Relaxed surfaces of NdHf3S6 (I41/amd)

Miller indices refer to the conventional cell with roughly a = 7.5 Å, c = 31.6 Å. A slab's termination, or an adsorbate's site, needn't be the most stable one. Unless it was free, the lattice is the bulk crystal's, which may come from another functional.

A (001) slab (12 Hf, 4 Nd and 24 S atoms), relaxed in r2SCAN:
40
Lattice="7.5293 0 0 0 7.5293 0 0 0 28.931" pbc="T T F"
S 0 4.002 7.754
S 0 7.292 7.754
S 3.765 3.931 7.901
S 3.765 7.363 7.901
Hf 1.903 5.647 8.144
Hf 5.627 5.647 8.144
S 1.98 1.882 10.429
S 5.55 1.882 10.429
Hf 3.765 0.176 10.531
Hf 3.765 3.588 10.531
Nd 0 0.035 10.57
Nd 0 3.73 10.57
S 2.095 5.647 10.61
S 5.434 5.647 10.61
S 3.765 0.117 13.073
Hf 1.942 1.882 13.094
Hf 5.587 1.882 13.094
S 3.765 3.648 13.073
S 0 0.074 13.306
S 0 3.691 13.306
S 1.809 1.882 15.625
S 5.721 1.882 15.625
Hf 0 3.825 15.837
Hf 0 7.469 15.837
S 1.765 5.647 15.858
S 5.764 5.647 15.858
S 3.765 3.978 18.321
S 3.765 7.316 18.321
Nd 1.847 1.882 18.361
Nd 5.682 1.882 18.361
Hf 1.706 5.647 18.4
Hf 5.823 5.647 18.4
S 0 3.862 18.502
S 0 7.432 18.502
Hf 3.765 3.785 20.787
Hf 3.765 7.509 20.787
S 2.048 5.647 21.03
S 5.481 5.647 21.03
S 2.12 1.882 21.177
S 5.41 1.882 21.177
